Relaxed structures from a DFT study of interstitial Na at the coherent twin boundary on (111) in ZnSe (F-43m)

They can include metastable forms and reference structures, such as a clean host or a free molecule. Learned potentials proposed many of the starting structures, and made any amorphous part.

A guest at one site (NaSe120Zn120, charge +1), relaxed in r2SCAN:
241
Lattice="12.0207 -6.9402 0 0 13.8803 0 0 0 32.7394" pbc="T T T"
Se 10.019 -3.472 2.435
Se 0.018 0.007 2.42
Se 4.009 0.003 2.435
Se 8.015 0.003 2.435
Se 12.006 0.007 2.42
Se 2.009 3.466 2.435
Se 6.012 3.468 2.435
Se 10.015 3.466 2.435
Se 4.012 6.936 2.435
Se 8.011 6.936 2.435
Se 2.005 10.409 2.435
Se 6.012 10.39 2.42
Zn 8.019 -4.63 3.241
Zn 2.009 -1.161 3.241
Zn 6.012 -1.175 3.19
Zn 10.015 -1.161 3.24
Zn 0.001 2.316 3.241
Zn 4.014 2.315 3.242
Zn 8.01 2.314 3.241
Zn 1.991 5.79 3.19
Zn 6.012 5.776 3.242
Zn 10.033 5.79 3.19
Zn 0.002 9.256 3.241
Zn 4.005 9.25 3.241
Se 6.012 -1.272 5.66
Se 2.027 -1.15 5.705
Se 9.997 -1.15 5.704
Se 0.02 2.326 5.704
Se 4.024 2.321 5.726
Se 8 2.32 5.726
Se 12.004 2.326 5.704
Se 1.907 5.839 5.66
Se 6.012 5.764 5.726
Se 10.118 5.838 5.66
Se 4.005 9.229 5.704
Se 8.019 9.229 5.704
Zn 10.041 -5.748 6.541
Zn 8.038 -2.352 6.541
Zn 11.98 -2.315 6.542
Zn 6.012 0.956 6.466
Zn 2.007 1.156 6.543
Zn 10.018 1.155 6.543
Zn 3.837 4.725 6.466
Zn 8.188 4.724 6.466
Zn 1.984 8.132 6.542
Zn 6.012 8.094 6.543
Zn 3.987 11.529 6.542
Zn 0.045 11.564 6.542
Na 6.013 3.468 7.612
Se 10.024 -5.775 8.995
Se 8.022 -2.324 8.995
Se 12.012 -2.316 8.996
Se 1.995 1.149 8.998
Se 6.013 1.1 9.002
Se 10.03 1.149 8.998
Se 3.961 4.652 9.002
Se 8.064 4.653 9.002
Se 2.001 8.105 8.995
Se 6.013 8.107 8.998
Se 0.013 11.564 8.996
Se 4.003 11.556 8.996
Zn 8.021 -4.631 9.838
Zn 2.01 -1.162 9.838
Zn 10.015 -1.162 9.838
Zn 0.002 2.317 9.838
Zn 4.004 9.249 9.838
Zn 0.003 9.257 9.838
Zn 6.013 -1.234 9.856
Zn 3.973 2.29 9.855
Zn 8.052 2.29 9.854
Zn 1.94 5.819 9.856
Zn 6.013 5.824 9.855
Zn 10.085 5.819 9.856
Se 8.017 -4.628 12.277
Se 6.013 -1.163 12.286
Se 10.02 -1.159 12.277
Se 0.001 2.312 12.278
Se 4.01 2.312 12.282
Se 8.016 2.312 12.281
Se 2.002 5.784 12.286
Se 6.013 5.781 12.281
Se 10.023 5.784 12.285
Se 0.003 9.252 12.278
Se 4.009 9.252 12.278
Se 2.005 12.721 12.278
Zn 10.019 -3.472 13.107
Zn 0.008 0.001 13.112
Zn 4.005 -0.007 13.107
Zn 8.02 -0.007 13.107
Zn 12.018 0.001 13.111
Zn 1.999 3.467 13.107
Zn 6.013 3.468 13.109
Zn 10.026 3.468 13.107
Zn 4.007 6.944 13.107
Zn 8.019 6.944 13.107
Zn 2.006 10.408 13.107
Zn 6.012 10.402 13.111
Se 10.019 -3.472 15.549
Se 4.009 -0.002 15.548
Se 8.016 -0.001 15.548
Se 2.006 3.468 15.548
Se 6.012 3.468 15.548
Se 10.019 3.468 15.548
Se 4.009 6.938 15.548
Se 8.015 6.938 15.548
Se 2.005 10.408 15.549
Se 0.003 -0.001 15.551
Se 0.001 6.939 15.551
Se 6.012 10.408 15.551
Zn 10.019 -5.785 16.373
Zn 4.008 -2.315 16.373
Zn 8.016 -2.315 16.373
Zn 2.006 1.155 16.374
Zn 6.012 1.154 16.372
Zn 10.019 1.155 16.374
Zn 0.001 4.625 16.373
Zn 4.008 4.625 16.372
Zn 8.016 4.625 16.372
Zn 2.005 8.096 16.373
Zn 6.012 8.095 16.374
Zn 0.002 11.565 16.373
Se 10.018 -5.785 18.817
Se 4.008 -2.315 18.818
Se 8.015 -2.315 18.817
Se 2.005 1.155 18.818
Se 6.012 1.155 18.817
Se 10.019 1.155 18.818
Se 0.002 4.625 18.817
Se 4.009 4.625 18.817
Se 8.015 4.625 18.817
Se 2.005 8.095 18.818
Se 6.012 8.095 18.818
Se 0.001 11.565 18.818
Zn 8.015 -4.628 19.637
Zn 2.005 -1.159 19.637
Zn 6.012 -1.158 19.637
Zn 10.019 -1.158 19.637
Zn 0.001 2.312 19.637
Zn 4.008 2.312 19.637
Zn 8.015 2.312 19.637
Zn 2.005 5.782 19.637
Zn 6.012 5.782 19.637
Zn 10.019 5.782 19.637
Zn 0.002 9.252 19.637
Zn 4.008 9.252 19.637
Se 8.015 -4.628 22.085
Se 2.005 -1.158 22.085
Se 6.012 -1.158 22.085
Se 10.019 -1.158 22.085
Se 0.001 2.312 22.085
Se 4.008 2.312 22.085
Se 8.015 2.312 22.085
Se 2.005 5.782 22.085
Se 6.012 5.782 22.085
Se 10.018 5.782 22.085
Se 0.001 9.252 22.085
Se 4.008 9.252 22.085
Zn 6.012 -3.471 22.906
Zn 10.018 -3.472 22.906
Zn 0.001 -0.002 22.906
Zn 4.008 -0.002 22.906
Zn 8.015 -0.002 22.906
Zn 2.005 3.468 22.906
Zn 6.012 3.468 22.905
Zn 10.019 3.469 22.906
Zn 0.001 6.938 22.906
Zn 4.008 6.939 22.906
Zn 8.015 6.939 22.906
Zn 2.005 10.409 22.906
Se 6.012 -3.471 25.365
Se 10.018 -3.472 25.364
Se 0.001 -0.002 25.365
Se 4.008 -0.002 25.365
Se 8.015 -0.002 25.365
Se 2.004 3.469 25.365
Se 6.012 3.469 25.363
Se 10.019 3.469 25.365
Se 0.001 6.938 25.365
Se 4.008 6.939 25.365
Se 8.015 6.939 25.365
Se 2.005 10.409 25.364
Zn 8.015 -4.628 26.177
Zn 2.004 -1.159 26.178
Zn 6.012 -1.158 26.178
Zn 10.019 -1.159 26.177
Zn 0.001 2.312 26.178
Zn 4.009 2.312 26.176
Zn 8.015 2.312 26.176
Zn 2.005 5.782 26.178
Zn 6.012 5.781 26.176
Zn 10.018 5.782 26.178
Zn 0.002 9.252 26.178
Zn 4.008 9.252 26.178
Se 8.015 -4.627 28.634
Se 6.012 -1.158 28.635
Se 10.019 -1.159 28.634
Se 0 2.311 28.634
Se 4.009 2.313 28.632
Se 8.014 2.312 28.632
Se 2.005 5.782 28.635
Se 6.012 5.781 28.632
Se 10.019 5.782 28.635
Se 0.002 9.252 28.634
Se 4.008 9.253 28.634
Se 2.004 12.721 28.634
Zn 4.008 -2.314 29.442
Zn 8.016 -2.314 29.442
Zn 2.006 1.156 29.436
Zn 6.012 1.155 29.441
Zn 10.017 1.156 29.436
Zn 0.002 4.624 29.442
Zn 4.008 4.625 29.441
Zn 8.015 4.625 29.44
Zn 2.006 8.095 29.442
Zn 6.012 8.094 29.436
Zn 10.018 8.095 29.442
Zn 0.001 11.564 29.442
Se 4.008 -2.314 31.904
Se 8.016 -2.314 31.904
Se 2.008 1.157 31.896
Se 6.012 1.156 31.903
Se 10.015 1.157 31.896
Se 0.002 4.624 31.904
Se 4.009 4.625 31.903
Se 8.015 4.625 31.903
Se 2.006 8.095 31.904
Se 6.012 8.091 31.896
Se 10.017 8.095 31.904
Se 0.001 11.564 31.904
Zn 10.019 -3.472 32.708
Zn 0.006 0.001 32.697
Zn 4.008 0.001 32.706
Zn 8.016 0.001 32.706
Zn 12.018 0.001 32.697
Zn 2.007 3.467 32.707
Zn 6.012 3.468 32.704
Zn 10.017 3.467 32.706
Zn 4.011 6.938 32.706
Zn 8.013 6.938 32.706
Zn 2.005 10.409 32.709
Zn 6.012 10.403 32.697

A guest at one site (NaSe120Zn120, charge +1), relaxed in r2SCAN:
241
Lattice="12.0207 -6.9402 0 0 13.8803 0 0 0 32.7394" pbc="T T T"
Se 6.015 -3.472 2.436
Se 10.026 -3.474 2.436
Se 0.005 0.003 2.436
Se 4.011 0.003 2.436
Se 8.002 0.007 2.421
Se 2.008 3.468 2.436
Se 6.01 3.466 2.436
Se 10.022 3.468 2.436
Se 0.008 6.936 2.436
Se 4.007 6.936 2.436
Se 8.034 6.947 2.421
Se 2.008 10.39 2.421
Zn 8.018 -4.624 3.242
Zn 6.011 -1.161 3.242
Zn 10.007 -1.15 3.192
Zn 0.01 2.314 3.243
Zn 4.006 2.314 3.243
Zn 8.019 2.316 3.242
Zn 2.008 5.776 3.243
Zn 6.029 5.79 3.192
Zn 10.025 5.779 3.242
Zn 0 9.25 3.242
Zn 4.015 9.25 3.242
Zn 2.008 12.705 3.192
Se 8.036 -4.614 5.706
Se 5.993 -1.15 5.706
Se 9.923 -1.102 5.661
Se 0.02 2.32 5.727
Se 3.996 2.32 5.727
Se 8 2.326 5.706
Se 2.008 5.764 5.727
Se 6.113 5.839 5.661
Se 10.043 5.79 5.706
Se 0.001 9.229 5.706
Se 4.015 9.229 5.706
Se 2.008 12.608 5.661
Zn 10.023 -5.785 6.545
Zn 7.975 -2.316 6.543
Zn 11.853 -2.216 6.467
Zn 2.008 0.956 6.467
Zn 6.013 1.155 6.545
Zn 10 1.192 6.543
Zn 8.061 4.625 6.543
Zn 12.003 4.588 6.543
Zn 4.183 4.724 6.467
Zn 2.008 8.094 6.545
Zn 6.036 8.132 6.543
Zn 4.033 11.528 6.543
Na 2.008 3.468 7.613
Se 8.007 -2.316 8.997
Se 11.977 -2.288 9.003
Se 2.008 1.099 9.003
Se 6.025 1.149 9
Se 10.017 1.165 8.997
Se 8.029 4.624 8.997
Se 12.018 4.616 8.997
Se 4.059 4.652 9.003
Se 2.008 8.107 9
Se 6.019 8.105 8.997
Se 10.011 8.089 9
Se 4.018 11.556 8.997
Zn 8.017 -4.623 9.839
Zn 6.01 -1.162 9.839
Zn 8.019 2.317 9.839
Zn 10.026 5.778 9.839
Zn -0.001 9.249 9.839
Zn 4.016 9.249 9.839
Zn 11.989 -4.65 9.856
Zn 9.956 -1.121 9.858
Zn 4.047 2.29 9.856
Zn 2.008 5.823 9.856
Zn 6.08 5.819 9.858
Zn 2.008 12.646 9.858
Se 8.017 -4.629 12.279
Se 6.015 -1.159 12.279
Se 10.018 -1.157 12.287
Se 0.004 2.312 12.283
Se 4.011 2.312 12.283
Se 8.019 2.312 12.279
Se 2.008 5.781 12.283
Se 6.018 5.784 12.287
Se 10.021 5.781 12.279
Se 0.004 9.252 12.279
Se 4.012 9.252 12.279
Se 2.008 12.718 12.287
Zn 6.014 -3.472 13.109
Zn 10.015 -3.473 13.109
Zn 4.015 -0.007 13.109
Zn 8.013 0.001 13.113
Zn 2.007 3.468 13.11
Zn 6.021 3.467 13.109
Zn 10.021 3.468 13.109
Zn 0.001 6.944 13.109
Zn 4.014 6.944 13.109
Zn 8.023 6.941 13.113
Zn 2.008 10.402 13.113
Zn 0 13.873 13.109
Se 10.022 -3.472 15.549
Se 0.004 -0.002 15.549
Se 4.011 -0.002 15.549
Se 2.008 3.468 15.549
Se 6.014 3.468 15.549
Se 0.004 6.938 15.549
Se 4.011 6.938 15.549
Se 6.015 -3.472 15.55
Se 8.017 -0.002 15.553
Se 10.021 3.468 15.55
Se 8.019 6.939 15.553
Se 2.008 10.407 15.553
Zn 10.022 -5.785 16.375
Zn 4.012 -2.316 16.374
Zn 8.018 -2.316 16.374
Zn 2.008 1.154 16.374
Zn 6.014 1.155 16.375
Zn 10.022 1.155 16.374
Zn 0.004 4.625 16.374
Zn 4.012 4.625 16.374
Zn 8.018 4.624 16.374
Zn 2.008 8.094 16.375
Zn 6.014 8.095 16.374
Zn 0.004 11.565 16.374
Se 10.022 -5.786 18.819
Se 4.011 -2.315 18.819
Se 8.018 -2.316 18.819
Se 2.008 1.155 18.818
Se 6.014 1.155 18.819
Se 10.022 1.154 18.819
Se 0.004 4.625 18.818
Se 4.011 4.624 18.818
Se 8.018 4.624 18.819
Se 2.008 8.094 18.819
Se 6.014 8.095 18.819
Se 0.004 11.565 18.819
Zn 8.018 -4.629 19.638
Zn 2.008 -1.159 19.638
Zn 6.015 -1.159 19.638
Zn 10.022 -1.159 19.638
Zn 0.004 2.311 19.638
Zn 4.011 2.311 19.638
Zn 8.018 2.311 19.638
Zn 2.008 5.781 19.638
Zn 6.014 5.781 19.638
Zn 10.021 5.781 19.638
Zn 0.004 9.252 19.638
Zn 4.011 9.252 19.638
Se 8.018 -4.629 22.087
Se 2.008 -1.159 22.086
Se 6.015 -1.159 22.087
Se 10.022 -1.159 22.086
Se 0.004 2.311 22.086
Se 4.011 2.311 22.086
Se 8.018 2.311 22.087
Se 2.008 5.781 22.086
Se 6.014 5.781 22.086
Se 10.021 5.781 22.087
Se 0.004 9.251 22.087
Se 4.011 9.251 22.087
Zn 6.015 -3.472 22.907
Zn 10.021 -3.472 22.908
Zn 0.004 -0.002 22.908
Zn 4.011 -0.002 22.908
Zn 8.018 -0.002 22.908
Zn 2.008 3.468 22.906
Zn 6.015 3.468 22.908
Zn 10.021 3.468 22.907
Zn 0.004 6.938 22.908
Zn 4.011 6.938 22.908
Zn 8.018 6.938 22.908
Zn 2.008 10.408 22.908
Se 6.015 -3.472 25.365
Se 10.021 -3.472 25.366
Se 0.004 -0.002 25.366
Se 4.011 -0.002 25.366
Se 8.018 -0.002 25.366
Se 2.008 3.468 25.364
Se 6.015 3.468 25.366
Se 10.021 3.468 25.365
Se 0.004 6.938 25.366
Se 4.011 6.938 25.366
Se 8.018 6.938 25.366
Se 2.008 10.408 25.366
Zn 8.018 -4.629 26.179
Zn 2.008 -1.159 26.18
Zn 6.015 -1.159 26.179
Zn 10.022 -1.159 26.18
Zn 0.005 2.311 26.177
Zn 4.011 2.311 26.177
Zn 8.018 2.311 26.179
Zn 2.008 5.781 26.177
Zn 6.015 5.781 26.18
Zn 10.021 5.781 26.179
Zn 0.004 9.252 26.179
Zn 4.011 9.252 26.179
Se 8.017 -4.629 28.635
Se 2.008 -1.159 28.636
Se 6.015 -1.159 28.635
Se 10.021 -1.159 28.636
Se 0.005 2.312 28.633
Se 4.01 2.312 28.633
Se 8.019 2.311 28.635
Se 2.008 5.78 28.633
Se 6.015 5.781 28.636
Se 10.021 5.781 28.635
Se 0.004 9.252 28.635
Se 4.011 9.252 28.635
Zn 10.023 -5.785 29.437
Zn 4.012 -2.315 29.444
Zn 8.019 -2.316 29.444
Zn 2.008 1.155 29.442
Zn 6.014 1.155 29.437
Zn 10.023 1.155 29.444
Zn 0.004 4.625 29.442
Zn 4.011 4.625 29.442
Zn 8.018 4.624 29.444
Zn 2.008 8.093 29.437
Zn 6.014 8.095 29.444
Zn 0.004 11.566 29.444
Se 10.025 -5.784 31.898
Se 4.012 -2.314 31.905
Se 8.019 -2.316 31.906
Se 2.008 1.155 31.904
Se 6.011 1.157 31.898
Se 10.023 1.154 31.905
Se 0.005 4.625 31.904
Se 4.011 4.625 31.904
Se 8.017 4.624 31.906
Se 2.008 8.091 31.898
Se 6.013 8.095 31.906
Se 0.004 11.566 31.906
Zn 6.015 -3.472 32.71
Zn 10.023 -3.474 32.708
Zn 0.004 0 32.708
Zn 4.012 0 32.708
Zn 8.013 0.001 32.698
Zn 2.008 3.468 32.705
Zn 6.013 3.466 32.708
Zn 10.022 3.468 32.71
Zn 0.007 6.938 32.708
Zn 4.009 6.938 32.708
Zn 8.023 6.941 32.698
Zn 2.008 10.403 32.698

A guest at one site (NaSe120Zn120, charge +1), relaxed in r2SCAN:
241
Lattice="12.0207 -6.9402 0 0 13.8803 0 0 0 32.7394" pbc="T T T"
Na 2.004 1.158 1.618
Se 9.994 -3.456 2.438
Se 8.033 0.001 2.438
Se 12.011 0.018 2.438
Se 6.033 3.485 2.438
Se 10.008 3.454 2.439
Se 7.994 6.941 2.439
Se 4.016 6.958 2.438
Se 2.003 10.385 2.438
Se 6.019 10.394 2.438
Se 4.102 -0.054 2.481
Se 2.003 3.581 2.481
Se 11.926 6.886 2.482
Zn 11.943 -4.58 3.337
Zn 6.121 -1.22 3.321
Zn 10.026 -1.147 3.284
Zn 8.016 2.302 3.284
Zn 12.008 2.318 3.284
Zn 4.084 2.36 3.337
Zn 9.907 5.721 3.321
Zn 6.001 5.793 3.284
Zn 2.003 5.911 3.32
Zn 8.011 9.242 3.284
Zn 4.019 9.258 3.284
Zn 2.004 12.635 3.337
Se 8.012 -4.626 5.726
Se 6.02 -1.161 5.746
Se 10.017 -1.154 5.726
Se 8.014 2.314 5.726
Se 12.019 2.314 5.726
Se 2.003 5.797 5.746
Se 6.01 5.786 5.726
Se 10.006 5.779 5.746
Se 4.008 9.254 5.726
Se 12.015 -4.622 5.753
Se 4.011 2.318 5.753
Se 2.003 12.719 5.753
Zn 8.025 -2.319 6.574
Zn 12.015 -2.297 6.572
Zn 2.003 1.158 6.57
Zn 6.024 1.155 6.571
Zn 10.016 1.158 6.563
Zn 4.011 4.643 6.571
Zn 8.002 4.622 6.574
Zn 12.01 4.617 6.571
Zn 2.003 8.112 6.574
Zn 6.01 8.098 6.563
Zn 10.002 8.096 6.571
Zn 4.016 11.557 6.571
Se 4.009 -2.312 9.015
Se 8.018 -2.314 9.017
Se 2.003 1.158 9.013
Se 6.011 1.156 9.015
Se 10.017 1.158 9.01
Se 0.001 4.63 9.015
Se 4.005 4.63 9.015
Se 8.009 4.626 9.017
Se 12.018 4.628 9.015
Se 2.003 8.103 9.017
Se 6.01 8.098 9.01
Se 10.015 8.096 9.015
Zn 12.019 -4.624 9.837
Zn 2.003 -1.157 9.837
Zn 6.013 -1.157 9.839
Zn 10.018 -1.153 9.84
Zn 4.008 2.316 9.838
Zn 8.014 2.312 9.84
Zn 12.018 2.315 9.84
Zn 2.003 5.789 9.839
Zn 6.008 5.787 9.84
Zn 10.013 5.783 9.839
Zn 4.009 9.255 9.84
Zn 8.012 9.253 9.84
Se 8.014 -4.626 12.281
Se 2.003 -1.155 12.279
Se 6.011 -1.156 12.281
Se 10.018 -1.155 12.281
Se 0 2.315 12.279
Se 4.007 2.315 12.279
Se 8.014 2.314 12.281
Se 2.003 5.786 12.281
Se 6.01 5.785 12.281
Se 10.016 5.784 12.281
Se -0.001 9.255 12.281
Se 4.008 9.255 12.282
Zn 6.011 -3.469 13.1
Zn 10.017 -3.469 13.098
Zn 0 0.001 13.097
Zn 4.007 0.001 13.097
Zn 8.014 0.001 13.1
Zn 2.003 3.472 13.097
Zn 6.01 3.471 13.098
Zn 10.017 3.471 13.1
Zn 0 6.942 13.1
Zn 4.007 6.942 13.1
Zn 8.013 6.941 13.1
Zn 2.003 10.412 13.098
Se 6.011 -3.469 15.546
Se 10.018 -3.469 15.544
Se 0 0.001 15.544
Se 4.007 0.001 15.544
Se 8.014 0.001 15.546
Se 2.004 3.471 15.544
Se 6.01 3.471 15.545
Se 10.017 3.471 15.546
Se 0.001 6.941 15.546
Se 4.007 6.941 15.546
Se 8.014 6.941 15.546
Se 2.004 10.412 15.545
Zn 10.018 -5.783 16.359
Zn 4.007 -2.312 16.359
Zn 8.015 -2.313 16.359
Zn 2.004 1.158 16.358
Zn 6.01 1.158 16.359
Zn 10.018 1.158 16.359
Zn 0 4.627 16.359
Zn 4.007 4.627 16.359
Zn 8.014 4.627 16.359
Zn 2.004 8.098 16.359
Zn 6.011 8.098 16.359
Zn 0 11.568 16.359
Se 10.018 -5.783 18.809
Se 4.008 -2.313 18.809
Se 8.015 -2.313 18.81
Se 2.004 1.157 18.809
Se 6.011 1.157 18.809
Se 10.018 1.157 18.809
Se 0.001 4.627 18.809
Se 4.007 4.627 18.809
Se 8.014 4.627 18.81
Se 2.004 8.098 18.81
Se 6.011 8.097 18.809
Se 0.001 11.568 18.809
Zn 8.014 -4.627 19.619
Zn 2.004 -1.156 19.619
Zn 6.011 -1.156 19.619
Zn 10.018 -1.156 19.619
Zn 0.001 2.314 19.619
Zn 4.008 2.314 19.619
Zn 8.015 2.314 19.619
Zn 2.004 5.784 19.619
Zn 6.011 5.784 19.619
Zn 10.018 5.784 19.619
Zn 0 9.254 19.619
Zn 4.008 9.254 19.619
Se 8.014 -4.627 22.073
Se 2.004 -1.157 22.074
Se 6.012 -1.157 22.074
Se 10.018 -1.155 22.073
Se 0 2.314 22.074
Se 4.008 2.314 22.074
Se 8.016 2.313 22.073
Se 2.004 5.784 22.074
Se 6.012 5.785 22.073
Se 10.018 5.783 22.074
Se 0 9.253 22.073
Se 4.009 9.253 22.073
Zn 6.011 -3.47 22.887
Zn 10.016 -3.469 22.882
Zn 0 0 22.885
Zn 4.009 0 22.884
Zn 8.014 0.001 22.887
Zn 2.004 3.471 22.884
Zn 6.013 3.471 22.882
Zn 10.019 3.47 22.887
Zn 0.001 6.94 22.887
Zn 4.008 6.94 22.887
Zn 8.015 6.941 22.887
Zn 2.004 10.408 22.882
Se 10.012 -3.466 25.347
Se 6.018 3.474 25.347
Se 2.005 10.402 25.347
Se 6.009 -3.47 25.352
Se 0.001 -0.001 25.35
Se 4.009 -0.001 25.35
Se 8.013 0.001 25.352
Se 2.005 3.471 25.35
Se 10.021 3.47 25.352
Se 0 6.938 25.352
Se 4.009 6.938 25.352
Se 8.016 6.942 25.352
Zn 12.014 -4.623 26.141
Zn 4.015 2.317 26.141
Zn 2.005 12.715 26.142
Zn 8.012 -4.626 26.158
Zn 6.012 -1.157 26.158
Zn 10.016 -1.155 26.158
Zn 8.018 2.314 26.158
Zn 2.005 5.784 26.158
Zn 6.014 5.785 26.158
Zn 10.018 5.783 26.158
Zn 0.001 9.25 26.158
Zn 4.009 9.25 26.158
Se 8.01 -4.624 28.621
Se 12.006 -4.618 28.606
Se 6.013 -1.158 28.622
Se 10.013 -1.154 28.621
Se 4.024 2.322 28.606
Se 8.019 2.316 28.621
Se 2.004 5.785 28.622
Se 6.016 5.786 28.621
Se 10.017 5.782 28.622
Se 0.001 9.248 28.621
Se 4.008 9.248 28.621
Se 2.004 12.705 28.606
Zn 2.004 1.156 29.297
Zn 8.016 -2.314 29.433
Zn 12.018 -2.304 29.419
Zn 6.021 1.154 29.419
Zn 10.018 1.156 29.433
Zn 4.011 4.636 29.419
Zn 8.014 4.626 29.433
Zn 12.015 4.619 29.419
Zn 2.004 8.098 29.433
Zn 6.011 8.096 29.433
Zn 10.008 8.095 29.418
Zn 4.014 11.559 29.419
Se 2.004 1.156 31.785
Se 8.014 -2.313 31.897
Se 11.999 -2.295 31.887
Se 6.037 1.167 31.888
Se 10.018 1.157 31.897
Se 4.029 4.645 31.887
Se 8.014 4.627 31.897
Se 12.016 4.598 31.888
Se 2.004 8.097 31.898
Se 6.011 8.097 31.897
Se 9.99 8.107 31.888
Se 4.012 11.538 31.888
Zn 6.026 -3.479 32.72
Zn 10.01 -3.466 32.72
Zn 4.089 -0.048 32.655
Zn 8.029 -0.008 32.72
Zn 6.018 3.474 32.72
Zn 10.003 3.461 32.72
Zn 2.004 3.564 32.654
Zn 7.999 6.932 32.72
Zn 11.939 6.893 32.655
Zn 0 6.957 32.72
Zn 4.008 6.957 32.72
Zn 2.003 10.402 32.72
